Relaxed structures from a DFT study of Co at the coincidence interface of Ir(111) with Si-terminated 3C-SiC(111)

They can include metastable forms and reference structures, such as a clean host or a free molecule. Learned potentials proposed many of the starting structures, and made any amorphous part.

A periodic cell (C36CoIr71Si36, net moment 2 μB), relaxed in r2SCAN with the first 30 atoms held:
144
Lattice="8.1561 4.7089 0 -8.1561 4.7089 0 0 0 23.4848" pbc="T T T"
Si -2.705 1.571 20.454
Si -0.006 3.128 20.454
Si -2.704 4.687 20.454
Si 2.733 4.686 20.454
Si -5.423 6.28 20.454
Si 0.014 6.28 20.454
Si -2.725 7.837 20.454
Si 2.712 7.837 20.454
Si 0.015 9.395 20.454
C -1.805 3.129 20.968
C 3.632 3.129 20.968
C 0.914 7.838 20.968
C 0.914 1.559 21.086
C -4.524 4.698 21.055
C 0.914 4.698 21.055
C 6.351 4.698 21.055
C -1.805 6.268 21.086
C 3.632 6.268 21.086
Ir -0.452 0.756 23.014
Ir -4.537 3.143 23.014
Ir 0.901 3.143 23.014
Ir -5.864 5.487 23.014
Ir -3.17 5.465 23.014
Ir -0.427 5.487 23.014
Ir 2.267 5.465 23.014
Ir 5.011 5.487 23.014
Ir -1.818 7.852 23.014
Ir -1.805 3.129 23.057
Ir 3.632 3.129 23.057
Ir 0.914 7.838 23.057
Ir -3.171 2.335 1.746
Ir -0.434 2.341 1.748
Ir 2.266 2.334 1.747
Ir -7.249 4.711 1.748
Ir -4.524 4.697 1.681
Ir -1.811 4.709 1.746
Ir 0.912 4.698 1.681
Ir 3.627 4.71 1.746
Ir 6.349 4.696 1.681
Ir -0.451 7.044 1.746
Ir -3.154 7.051 1.747
Ir 2.284 7.05 1.747
Ir -1.802 1.556 3.938
Ir -5.881 3.919 3.937
Ir -3.164 3.911 3.949
Ir -0.443 3.919 3.937
Ir 2.268 3.914 3.938
Ir 4.99 3.916 3.948
Ir -4.521 6.265 3.938
Ir 0.916 6.27 3.949
Ir -0.45 8.623 3.938
Ir 0.914 1.559 3.975
Ir -1.805 6.268 3.97
Ir 3.632 6.268 3.97
Ir -0.452 0.782 6.167
Ir -4.516 3.131 6.164
Ir -1.808 3.132 6.193
Ir 0.925 3.132 6.167
Ir 3.638 3.134 6.193
Ir -5.884 5.475 6.167
Ir -3.172 5.496 6.165
Ir -0.45 5.472 6.165
Ir 2.27 5.488 6.165
Ir 4.992 5.48 6.165
Ir -1.789 7.839 6.165
Ir 0.916 7.834 6.193
Ir -3.17 2.347 8.394
Ir -0.432 2.336 8.393
Ir 2.261 2.339 8.393
Ir -7.238 4.714 8.393
Ir -4.528 4.705 8.383
Ir -1.796 4.703 8.395
Ir 0.914 4.692 8.383
Ir 3.639 4.705 8.393
Ir 6.361 4.703 8.383
Ir -3.164 7.046 8.395
Ir 2.278 7.047 8.393
Ir -0.45 7.059 8.395
Ir -1.853 1.558 10.594
Co 0.916 1.56 10.57
Ir -0.395 3.839 10.596
Ir -5.853 3.873 10.593
Ir 5.022 3.865 10.604
Ir -3.136 3.967 10.605
Ir 2.295 3.96 10.594
Ir -4.612 6.263 10.597
Ir -1.804 6.271 10.598
Ir 0.856 6.268 10.605
Ir 3.635 6.268 10.604
Ir -0.403 8.703 10.596
Si -2.63 1.558 12.885
Si -5.468 3.199 12.886
Si -0.024 3.189 12.879
Si 5.409 3.197 12.89
Si -2.751 4.633 12.89
Si 2.685 4.63 12.886
Si -5.362 6.266 12.879
Si 0.086 6.266 12.89
Si -0.028 9.351 12.879
C 0.914 1.56 13.415
C -1.804 6.268 13.409
C 3.633 6.268 13.406
C -1.803 3.13 13.589
C 3.633 3.127 13.589
C -4.524 4.7 13.596
C 0.913 4.697 13.596
C 6.353 4.699 13.596
C 0.913 7.84 13.589
Si 0.914 1.559 15.381
Si -1.804 3.128 15.446
Si 3.632 3.129 15.446
Si -1.805 6.268 15.393
Si 3.633 6.268 15.391
Si 0.914 7.839 15.446
Si -4.525 4.699 15.452
Si 0.915 4.698 15.452
Si 6.352 4.7 15.451
C -0.889 1.562 16.047
C -3.619 3.12 16.047
C 1.818 3.12 16.047
C -6.343 4.705 16.047
C -0.905 4.705 16.047
C 4.532 4.705 16.046
C -3.609 6.271 16.047
C 1.829 6.271 16.046
C -0.901 7.829 16.047
Si -0.892 1.561 17.936
Si -3.619 3.122 17.937
Si 1.818 3.122 17.936
Si -6.341 4.703 17.936
Si -0.903 4.703 17.938
Si 4.534 4.704 17.937
Si -3.611 6.27 17.937
Si 1.827 6.27 17.937
Si -0.9 7.832 17.938
C -5.421 3.13 18.553
C 0.017 3.13 18.553
C -2.717 4.706 18.553
C 2.72 4.706 18.553
C -5.433 6.259 18.553
C 0.004 6.259 18.553
C 5.441 6.259 18.553
C -2.702 7.839 18.553
C 0.002 9.415 18.553

A periodic cell (C36CoIr71Si36, net moment 2.7 μB), relaxed in r2SCAN with the first 30 atoms held:
144
Lattice="8.1561 4.7089 0 -8.1561 4.7089 0 0 0 23.4848" pbc="T T T"
Si -2.705 1.571 20.454
Si -0.006 3.128 20.454
Si -2.704 4.687 20.454
Si 2.733 4.686 20.454
Si -5.423 6.28 20.454
Si 0.014 6.28 20.454
Si -2.725 7.837 20.454
Si 2.712 7.837 20.454
Si 0.015 9.395 20.454
C -1.805 3.129 20.968
C 3.632 3.129 20.968
C 0.914 7.838 20.968
C 0.914 1.559 21.086
C -4.524 4.698 21.055
C 0.914 4.698 21.055
C 6.351 4.698 21.055
C -1.805 6.268 21.086
C 3.632 6.268 21.086
Ir -0.452 0.756 23.014
Ir -4.537 3.143 23.014
Ir 0.901 3.143 23.014
Ir -5.864 5.487 23.014
Ir -3.17 5.465 23.014
Ir -0.427 5.487 23.014
Ir 2.267 5.465 23.014
Ir 5.011 5.487 23.014
Ir -1.818 7.852 23.014
Ir -1.805 3.129 23.057
Ir 3.632 3.129 23.057
Ir 0.914 7.838 23.057
Ir -3.171 2.336 1.745
Ir -0.434 2.342 1.746
Ir -7.248 4.71 1.746
Ir -4.526 4.697 1.679
Ir -1.812 4.711 1.75
Ir 0.912 4.698 1.678
Ir 3.625 4.71 1.747
Ir 6.349 4.701 1.686
Ir -0.452 7.045 1.746
Ir -3.153 7.051 1.747
Ir 2.269 2.335 1.751
Ir 2.28 7.049 1.754
Ir -1.802 1.558 3.943
Ir -5.878 3.922 3.94
Ir -3.167 3.916 3.942
Ir -0.445 3.92 3.939
Ir 2.268 3.916 3.942
Ir 4.993 3.915 3.941
Ir -4.522 6.268 3.941
Ir 0.917 6.267 3.941
Ir -0.448 8.622 3.943
Ir 0.912 1.56 3.973
Ir -1.806 6.267 3.972
Ir 3.635 6.269 3.973
Ir -0.456 0.784 6.169
Ir -4.505 3.134 6.169
Ir -1.802 3.138 6.203
Ir 0.919 3.135 6.169
Ir 3.632 3.128 6.203
Ir -5.883 5.477 6.167
Ir -3.157 5.485 6.182
Ir -0.455 5.471 6.173
Ir 2.264 5.494 6.169
Ir 4.995 5.473 6.167
Ir -1.792 7.832 6.169
Ir 0.918 7.839 6.203
Ir 2.263 2.342 8.388
Ir -3.161 2.362 8.385
Ir -0.447 2.359 8.39
Ir -7.238 4.712 8.385
Ir -4.503 4.7 8.377
Co -1.807 4.703 8.383
Ir 0.898 4.701 8.374
Ir 3.639 4.708 8.386
Ir 6.354 4.7 8.377
Ir -3.149 7.033 8.387
Ir -0.461 7.035 8.385
Ir 2.281 7.045 8.387
Ir -1.799 6.25 10.55
Ir -1.856 1.569 10.595
Ir 0.919 1.567 10.592
Ir -5.858 3.868 10.597
Ir -0.445 3.891 10.595
Ir 5.024 3.872 10.6
Ir -3.114 3.974 10.586
Ir 2.302 3.958 10.597
Ir -4.565 6.264 10.594
Ir 0.856 6.269 10.594
Ir 3.633 6.272 10.584
Ir -0.42 8.673 10.599
Si -2.634 1.557 12.881
Si -5.466 3.195 12.88
Si -0.029 3.193 12.877
Si 5.412 3.193 12.881
Si -2.748 4.637 12.88
Si 2.688 4.632 12.88
Si -5.349 6.266 12.877
Si 0.08 6.268 12.882
Si -0.032 9.341 12.881
C 0.915 1.559 13.401
C -1.804 6.27 13.417
C 3.633 6.268 13.405
C -1.804 3.129 13.584
C 3.634 3.129 13.585
C -4.522 4.697 13.59
C 0.913 4.696 13.586
C 6.352 4.699 13.592
C 0.915 7.837 13.586
Si 0.915 1.56 15.388
Si -1.804 3.129 15.443
Si 3.634 3.128 15.443
Si -4.522 4.698 15.447
Si 0.913 4.697 15.446
Si 6.352 4.698 15.449
Si -1.804 6.268 15.389
Si 3.633 6.268 15.387
Si 0.914 7.838 15.444
C -0.889 1.562 16.044
C -3.619 3.119 16.044
C 1.818 3.12 16.043
C -6.342 4.705 16.043
C -0.904 4.704 16.046
C 4.533 4.705 16.044
C -3.609 6.27 16.045
C 1.829 6.269 16.042
C -0.9 7.829 16.046
Si -0.892 1.561 17.936
Si -3.619 3.122 17.935
Si 1.818 3.122 17.936
Si -6.34 4.703 17.935
Si -0.903 4.703 17.936
Si 4.534 4.703 17.936
Si -3.611 6.269 17.936
Si 1.826 6.269 17.935
Si -0.9 7.832 17.936
C -5.421 3.13 18.551
C 0.017 3.13 18.552
C -2.717 4.706 18.552
C 2.72 4.706 18.551
C -5.433 6.259 18.552
C 0.004 6.259 18.552
C 5.442 6.259 18.551
C -2.702 7.839 18.552
C 0.002 9.415 18.552

A periodic cell (C36CoIr71Si36, net moment 2.2 μB), relaxed in r2SCAN with the first 30 atoms held:
144
Lattice="8.1561 4.7089 0 -8.1561 4.7089 0 0 0 23.4848" pbc="T T T"
Si -2.705 1.571 20.454
Si -0.006 3.128 20.454
Si -2.704 4.687 20.454
Si 2.733 4.686 20.454
Si -5.423 6.28 20.454
Si 0.014 6.28 20.454
Si -2.725 7.837 20.454
Si 2.712 7.837 20.454
Si 0.015 9.395 20.454
C -1.805 3.129 20.968
C 3.632 3.129 20.968
C 0.914 7.838 20.968
C 0.914 1.559 21.086
C -4.524 4.698 21.055
C 0.914 4.698 21.055
C 6.351 4.698 21.055
C -1.805 6.268 21.086
C 3.632 6.268 21.086
Ir -0.452 0.756 23.014
Ir -4.537 3.143 23.014
Ir 0.901 3.143 23.014
Ir -5.864 5.487 23.014
Ir -3.17 5.465 23.014
Ir -0.427 5.487 23.014
Ir 2.267 5.465 23.014
Ir 5.011 5.487 23.014
Ir -1.818 7.852 23.014
Ir -1.805 3.129 23.057
Ir 3.632 3.129 23.057
Ir 0.914 7.838 23.057
Ir -0.436 2.341 1.747
Ir 2.267 2.334 1.745
Ir -4.526 4.697 1.679
Ir -1.812 4.71 1.746
Ir 0.911 4.697 1.682
Ir 3.626 4.71 1.746
Ir 6.349 4.697 1.678
Ir -0.452 7.044 1.746
Ir 2.284 7.051 1.746
Ir -3.173 2.334 1.752
Ir -7.249 4.712 1.753
Ir -3.151 7.049 1.753
Ir -1.8 1.556 3.943
Ir -5.879 3.915 3.941
Ir -3.166 3.917 3.943
Ir -0.442 3.918 3.941
Ir 2.269 3.915 3.942
Ir 4.993 3.92 3.941
Ir -4.524 6.265 3.942
Ir 0.916 6.264 3.942
Ir -0.45 8.621 3.942
Ir 0.914 1.561 3.972
Ir -1.803 6.267 3.972
Ir 3.63 6.267 3.971
Ir -0.449 0.783 6.168
Ir -4.512 3.127 6.167
Ir -1.798 3.133 6.204
Ir 0.925 3.139 6.175
Ir 3.628 3.133 6.204
Ir -5.888 5.476 6.167
Ir -3.168 5.494 6.168
Ir -0.44 5.472 6.176
Ir 2.26 5.487 6.175
Ir 4.989 5.477 6.168
Ir -1.795 7.838 6.167
Ir 0.915 7.832 6.204
Ir -3.171 2.343 8.388
Ir -0.428 2.361 8.387
Ir 2.259 2.362 8.385
Ir -7.237 4.708 8.387
Ir -4.522 4.699 8.374
Ir -1.78 4.707 8.383
Co 0.915 4.699 8.353
Ir 3.613 4.704 8.388
Ir 6.353 4.7 8.371
Ir -3.156 7.048 8.387
Ir -0.437 7.034 8.389
Ir 2.269 7.032 8.384
Ir -1.859 1.557 10.597
Ir 0.914 1.569 10.58
Ir -5.857 3.873 10.597
Ir -0.389 3.885 10.587
Ir 5.023 3.868 10.596
Ir -3.14 3.957 10.597
Ir 2.271 3.977 10.587
Ir 0.863 6.234 10.587
Ir -4.57 6.267 10.596
Ir -1.795 6.265 10.58
Ir 3.625 6.263 10.581
Ir -0.42 8.673 10.597
Si -2.634 1.558 12.88
Si -5.463 3.196 12.879
Si -0.025 3.192 12.877
Si 5.408 3.195 12.881
Si -2.752 4.635 12.879
Si 2.688 4.638 12.878
Si -5.354 6.264 12.878
Si 0.079 6.265 12.877
Si -0.031 9.342 12.88
C 0.915 1.557 13.41
C -1.807 6.268 13.41
C 3.635 6.27 13.41
C -1.801 3.13 13.579
C 3.63 3.131 13.579
C -4.523 4.698 13.592
C 0.914 4.698 13.59
C 6.351 4.698 13.592
C 0.914 7.834 13.579
Si 0.914 1.558 15.388
Si -1.803 3.129 15.44
Si 3.631 3.13 15.44
Si -4.523 4.698 15.448
Si 0.914 4.698 15.448
Si 6.351 4.698 15.448
Si -1.805 6.268 15.388
Si 3.633 6.268 15.388
Si 0.914 7.836 15.44
C -0.89 1.562 16.044
C -3.618 3.12 16.043
C 1.818 3.12 16.044
C -6.343 4.703 16.043
C -0.905 4.705 16.044
C 4.532 4.704 16.044
C -3.61 6.272 16.043
C 1.829 6.27 16.044
C -0.9 7.829 16.044
Si -0.893 1.561 17.935
Si -3.619 3.122 17.935
Si 1.818 3.122 17.935
Si -6.341 4.702 17.935
Si -0.903 4.703 17.935
Si 4.534 4.703 17.935
Si -3.611 6.27 17.935
Si 1.827 6.27 17.935
Si -0.9 7.831 17.935
C -5.42 3.13 18.551
C 0.017 3.13 18.551
C -2.717 4.706 18.551
C 2.72 4.706 18.551
C -5.434 6.259 18.551
C 0.004 6.259 18.551
C 5.441 6.259 18.551
C -2.702 7.839 18.551
C 0.002 9.415 18.551

A periodic cell (C36CoIr71Si36, net moment 1.7 μB), relaxed in r2SCAN with the first 30 atoms held:
144
Lattice="8.1561 4.7089 0 -8.1561 4.7089 0 0 0 23.4848" pbc="T T T"
Si -2.705 1.571 20.454
Si -0.006 3.128 20.454
Si -2.704 4.687 20.454
Si 2.733 4.686 20.454
Si -5.423 6.28 20.454
Si 0.014 6.28 20.454
Si -2.725 7.837 20.454
Si 2.712 7.837 20.454
Si 0.015 9.395 20.454
C -1.805 3.129 20.968
C 3.632 3.129 20.968
C 0.914 7.838 20.968
C 0.914 1.559 21.086
C -4.524 4.698 21.055
C 0.914 4.698 21.055
C 6.351 4.698 21.055
C -1.805 6.268 21.086
C 3.632 6.268 21.086
Ir -0.452 0.756 23.014
Ir -4.537 3.143 23.014
Ir 0.901 3.143 23.014
Ir -5.864 5.487 23.014
Ir -3.17 5.465 23.014
Ir -0.427 5.487 23.014
Ir 2.267 5.465 23.014
Ir 5.011 5.487 23.014
Ir -1.818 7.852 23.014
Ir -1.805 3.129 23.057
Ir 3.632 3.129 23.057
Ir 0.914 7.838 23.057
Ir -3.174 2.34 1.749
Ir -0.438 2.348 1.749
Ir 2.265 2.34 1.748
Ir -7.252 4.715 1.747
Ir -4.528 4.701 1.679
Ir -1.814 4.715 1.749
Ir 0.908 4.702 1.68
Ir 3.623 4.715 1.748
Ir 6.346 4.702 1.679
Ir -3.157 7.056 1.749
Ir 2.28 7.056 1.749
Ir -0.454 7.051 1.75
Ir -1.809 1.567 3.941
Ir -5.887 3.928 3.939
Ir -3.174 3.924 3.942
Ir -0.449 3.928 3.945
Ir 2.263 3.924 3.942
Ir 4.986 3.927 3.941
Ir -4.526 6.275 3.948
Ir 0.91 6.278 3.946
Ir -0.455 8.636 3.947
Ir 0.909 1.571 3.972
Ir -1.811 6.279 3.972
Ir 3.625 6.278 3.977
Ir -0.461 0.79 6.157
Ir -4.518 3.148 6.165
Ir -1.808 3.142 6.209
Ir 0.914 3.146 6.174
Ir 3.623 3.144 6.209
Ir -5.897 5.49 6.167
Ir -3.177 5.504 6.17
Ir -0.456 5.488 6.17
Ir 2.263 5.505 6.163
Ir 4.986 5.489 6.168
Ir -1.803 7.85 6.167
Ir 0.909 7.851 6.207
Ir -3.179 2.367 8.4
Ir -0.442 2.373 8.413
Ir 2.246 2.362 8.404
Ir -7.251 4.731 8.398
Ir -4.537 4.726 8.376
Ir -1.796 4.716 8.406
Ir 0.894 4.715 8.386
Ir 3.626 4.729 8.392
Ir 6.348 4.719 8.373
Ir -3.171 7.065 8.397
Ir -0.464 7.072 8.399
Ir 2.272 7.062 8.391
Ir -1.867 1.58 10.595
Ir 0.86 1.663 10.649
Ir -5.866 3.889 10.609
Co -0.436 3.915 10.578
Ir 5.009 3.901 10.611
Ir -3.14 3.982 10.592
Ir 2.281 3.974 10.597
Ir -4.597 6.284 10.606
Ir -1.812 6.285 10.599
Ir 0.841 6.284 10.592
Ir 3.615 6.296 10.595
Ir -0.43 8.701 10.605
Si -2.627 1.538 12.875
Si 0.017 3.121 12.864
Si -5.457 3.181 12.883
Si 5.415 3.188 12.882
Si -2.735 4.62 12.873
Si 2.7 4.619 12.875
Si -5.334 6.241 12.89
Si 0.087 6.246 12.873
Si -0.019 9.315 12.889
C 0.941 1.514 13.431
C -1.798 6.256 13.406
C 3.643 6.252 13.41
C -1.773 3.111 13.558
C 3.64 3.114 13.589
C -4.504 4.676 13.596
C 0.915 4.664 13.565
C 6.362 4.685 13.597
C 0.923 7.811 13.589
Si 0.926 1.539 15.401
Si -1.787 3.116 15.43
Si 3.64 3.117 15.445
Si 0.917 4.678 15.435
Si -1.798 6.258 15.387
Si 3.641 6.254 15.387
Si 0.921 7.82 15.444
Si -4.511 4.683 15.45
Si 6.359 4.686 15.451
C -0.88 1.55 16.044
C -3.605 3.105 16.038
C 1.824 3.107 16.044
C -6.331 4.686 16.048
C -0.898 4.693 16.038
C 4.54 4.693 16.046
C -3.601 6.259 16.045
C 1.835 6.251 16.037
C -0.894 7.817 16.046
Si -0.888 1.554 17.936
Si -3.611 3.114 17.933
Si 1.823 3.115 17.936
Si -6.335 4.693 17.938
Si -0.899 4.695 17.933
Si 4.539 4.696 17.937
Si -3.606 6.262 17.936
Si 1.83 6.258 17.932
Si -0.896 7.824 17.937
C -2.712 4.699 18.55
C 2.741 7.829 18.548
C 0.02 3.124 18.551
C 2.724 4.698 18.551
C -5.429 6.252 18.551
C 0.008 6.252 18.55
C 5.446 6.252 18.552
C -2.698 7.832 18.552
C 0.006 9.408 18.551

A slab (C36CoIr71Si36, net moment 11.8 μB), relaxed in r2SCAN with the first 30 atoms held:
144
Lattice="8.1561 4.7089 0 -8.1561 4.7089 0 0 0 34.1" pbc="T T F"
Si -2.704 1.57 14.015
Si -0.006 3.127 14.015
Si -2.704 4.686 14.015
Si 2.734 4.686 14.015
Si -5.423 6.279 14.015
Si 0.014 6.279 14.015
Si -2.725 7.836 14.015
Si 2.713 7.836 14.015
Si 0.015 9.395 14.015
C -1.805 3.128 14.529
C 3.633 3.128 14.529
C 0.914 7.837 14.529
C 0.914 1.558 14.646
C -4.523 4.697 14.616
C 0.914 4.697 14.616
C 6.351 4.697 14.616
C -1.805 6.267 14.646
C 3.633 6.267 14.646
Ir -0.451 0.755 16.574
Ir -4.536 3.142 16.574
Ir -1.805 3.128 16.617
Ir 0.901 3.142 16.574
Ir 3.633 3.128 16.617
Ir -5.864 5.487 16.574
Ir -3.17 5.464 16.574
Ir -0.426 5.486 16.574
Ir 2.267 5.464 16.574
Ir 5.011 5.486 16.574
Ir 0.914 7.837 16.617
Ir -1.818 7.851 16.574
Si 0.008 3.128 6.495
Si -2.711 4.698 6.495
Si 2.726 4.698 6.495
Si -5.43 6.267 6.495
Si 0.007 6.267 6.495
Si 5.445 6.267 6.495
Si -2.71 7.837 6.495
Si 2.727 7.837 6.495
Si 0.007 9.407 6.495
C 0.914 1.558 7.086
C -1.805 3.128 7.082
C 3.632 3.128 7.082
C -4.524 4.698 7.085
C 0.914 4.698 7.085
C 6.351 4.698 7.085
C -1.805 6.267 7.086
C 3.632 6.267 7.086
C 0.914 7.837 7.082
Si 0.914 1.558 8.993
Si -1.805 3.128 8.989
Si 3.632 3.128 8.989
Si -4.524 4.698 8.992
Si 0.914 4.697 8.993
Si 6.351 4.698 8.993
Si -1.805 6.267 8.993
Si 3.632 6.267 8.993
Si 0.914 7.837 8.989
C -0.9 1.561 9.597
C -3.615 3.128 9.597
C 1.823 3.128 9.597
C -6.337 4.695 9.597
C -0.9 4.695 9.597
C 4.538 4.695 9.597
C -3.619 6.269 9.597
C 1.818 6.269 9.597
C -0.896 7.837 9.597
Si -0.9 1.56 11.499
Si -3.615 3.128 11.499
Si 1.822 3.128 11.499
Si -6.337 4.696 11.499
Si -0.899 4.696 11.499
Si 4.538 4.696 11.499
Si -3.619 6.269 11.499
Si 1.819 6.269 11.499
Si -0.897 7.837 11.499
C 0.018 3.127 12.104
C -8.152 4.707 12.104
C -2.715 4.707 12.104
C 2.722 4.707 12.104
C -5.436 6.259 12.104
C 0.001 6.259 12.104
C 5.439 6.259 12.104
C -2.701 7.836 12.104
C 2.737 7.835 12.104
Ir -4.527 4.695 18.724
Ir 0.911 4.696 18.724
Ir 6.348 4.701 18.731
Ir -3.176 2.334 18.788
Ir -0.432 2.339 18.789
Ir 2.267 2.332 18.796
Ir -7.248 4.71 18.791
Ir -1.811 4.711 18.793
Ir 3.626 4.71 18.791
Ir -3.153 7.047 18.789
Ir -0.456 7.043 18.789
Ir 2.28 7.046 18.797
Ir -1.805 1.556 20.979
Ir 0.911 1.559 21.018
Ir -5.88 3.915 20.983
Ir -3.163 3.915 20.985
Ir -0.446 3.915 20.983
Ir 2.271 3.914 20.984
Ir 4.994 3.911 20.983
Ir -4.524 6.266 20.982
Ir -1.805 6.264 21.019
Ir 0.913 6.266 20.982
Ir 3.635 6.268 21.018
Ir -0.446 8.62 20.984
Ir -0.448 0.775 23.222
Ir -4.512 3.133 23.225
Ir -1.805 3.134 23.228
Ir 0.906 3.134 23.225
Ir 3.632 3.127 23.226
Ir -5.883 5.482 23.223
Ir -3.161 5.481 23.226
Ir -0.452 5.478 23.227
Ir 2.272 5.484 23.223
Ir 4.993 5.481 23.223
Ir -1.803 7.827 23.225
Ir 0.915 7.837 23.227
Ir 2.271 2.346 25.424
Ir -3.15 2.366 25.426
Ir -0.458 2.366 25.428
Ir -7.243 4.7 25.423
Ir -4.498 4.7 25.422
Co -1.804 4.698 25.429
Ir 0.89 4.699 25.423
Ir 3.633 4.696 25.423
Ir 6.352 4.695 25.42
Ir -3.152 7.03 25.428
Ir -0.456 7.031 25.427
Ir 2.277 7.055 25.426
Ir -1.806 1.565 27.583
Ir 0.916 1.559 27.588
Ir -5.881 3.915 27.586
Ir -3.138 3.928 27.569
Ir -0.468 3.928 27.568
Ir 2.274 3.916 27.588
Ir 4.994 3.914 27.586
Ir -1.803 6.243 27.571
Ir -4.519 6.264 27.584
Ir 0.909 6.265 27.584
Ir 3.634 6.268 27.587
Ir -0.444 8.623 27.587

A slab (C36CoIr71Si36, net moment 10.6 μB), relaxed in r2SCAN with the first 30 atoms held:
144
Lattice="8.1561 4.7089 0 -8.1561 4.7089 0 0 0 34.1" pbc="T T F"
Si -2.704 1.57 14.015
Si -0.006 3.127 14.015
Si -2.704 4.686 14.015
Si 2.734 4.686 14.015
Si -5.423 6.279 14.015
Si 0.014 6.279 14.015
Si -2.725 7.836 14.015
Si 2.713 7.836 14.015
Si 0.015 9.395 14.015
C -1.805 3.128 14.529
C 3.633 3.128 14.529
C 0.914 7.837 14.529
C 0.914 1.558 14.646
C -4.523 4.697 14.616
C 0.914 4.697 14.616
C 6.351 4.697 14.616
C -1.805 6.267 14.646
C 3.633 6.267 14.646
Ir -0.451 0.755 16.574
Ir -4.536 3.142 16.574
Ir -1.805 3.128 16.617
Ir 0.901 3.142 16.574
Ir 3.633 3.128 16.617
Ir -5.864 5.487 16.574
Ir -3.17 5.464 16.574
Ir -0.426 5.486 16.574
Ir 2.267 5.464 16.574
Ir 5.011 5.486 16.574
Ir 0.914 7.837 16.617
Ir -1.818 7.851 16.574
Si 0.008 3.128 6.496
Si -2.711 4.698 6.496
Si 2.726 4.698 6.496
Si -5.43 6.267 6.496
Si 0.007 6.267 6.496
Si 5.445 6.267 6.496
Si -2.711 7.837 6.496
Si 2.727 7.837 6.496
Si 0.007 9.407 6.496
C 0.914 1.558 7.087
C -1.805 3.128 7.083
C 3.632 3.128 7.083
C -4.524 4.698 7.087
C 0.914 4.698 7.087
C 6.351 4.698 7.087
C -1.805 6.267 7.087
C 3.632 6.267 7.087
C 0.914 7.837 7.083
Si 0.914 1.558 8.994
Si -1.805 3.128 8.99
Si 3.632 3.128 8.99
Si -4.524 4.698 8.994
Si 0.914 4.698 8.994
Si 6.351 4.698 8.994
Si -1.805 6.267 8.994
Si 3.632 6.267 8.994
Si 0.914 7.837 8.99
C -0.9 1.561 9.598
C -3.615 3.128 9.598
C 1.823 3.128 9.598
C -6.337 4.695 9.598
C -0.9 4.695 9.598
C 4.538 4.695 9.598
C -3.619 6.269 9.598
C 1.818 6.269 9.598
C -0.896 7.837 9.598
Si -0.9 1.56 11.5
Si -3.615 3.128 11.5
Si 1.822 3.128 11.5
Si -6.337 4.696 11.5
Si -0.899 4.696 11.5
Si 4.538 4.696 11.5
Si -3.619 6.269 11.5
Si 1.819 6.269 11.5
Si -0.897 7.837 11.5
C 0.018 3.127 12.104
C -8.152 4.707 12.104
C -2.715 4.707 12.104
C 2.722 4.707 12.104
C -5.436 6.259 12.104
C 0.001 6.259 12.104
C 5.439 6.259 12.104
C -2.701 7.836 12.104
C 2.736 7.836 12.104
Ir -4.525 4.695 18.728
Ir 0.91 4.698 18.728
Ir 6.346 4.695 18.728
Ir -3.175 2.333 18.79
Ir -0.433 2.337 18.79
Ir 2.262 2.333 18.789
Ir -7.249 4.711 18.79
Ir -1.811 4.71 18.791
Ir 3.626 4.71 18.791
Ir -3.153 7.047 18.792
Ir -0.456 7.042 18.791
Ir 2.284 7.047 18.791
Ir -1.805 1.557 20.982
Ir 0.913 1.558 21.022
Ir -5.881 3.915 20.981
Ir -3.163 3.912 20.989
Ir -0.443 3.914 20.981
Ir 2.271 3.914 20.982
Ir 4.991 3.913 20.988
Ir -4.525 6.266 20.982
Ir -1.806 6.267 21.017
Ir 0.913 6.269 20.988
Ir 3.631 6.267 21.017
Ir -0.447 8.624 20.982
Ir -0.448 0.775 23.224
Ir -4.525 3.128 23.224
Ir -1.809 3.131 23.216
Ir 0.916 3.128 23.224
Ir 3.636 3.131 23.216
Ir -5.884 5.482 23.224
Ir -3.167 5.488 23.224
Ir -0.449 5.479 23.224
Ir 2.274 5.481 23.224
Ir 4.993 5.486 23.224
Ir -1.799 7.837 23.225
Ir 0.914 7.833 23.216
Ir -3.161 2.349 25.43
Ir -0.432 2.337 25.443
Ir 2.261 2.337 25.44
Ir -7.242 4.713 25.443
Ir -4.53 4.702 25.431
Ir -1.809 4.694 25.429
Ir 0.913 4.691 25.431
Ir 3.634 4.693 25.429
Ir 6.358 4.702 25.431
Ir -3.168 7.058 25.429
Ir -0.439 7.053 25.43
Ir 2.268 7.052 25.429
Ir -1.798 1.556 27.592
Co 0.916 1.561 27.586
Ir -5.881 3.919 27.591
Ir -3.162 3.913 27.602
Ir -0.439 3.912 27.591
Ir 2.267 3.908 27.592
Ir 4.99 3.912 27.601
Ir -4.534 6.265 27.592
Ir -1.804 6.27 27.602
Ir 0.913 6.271 27.602
Ir 3.634 6.268 27.602
Ir -0.444 8.631 27.592
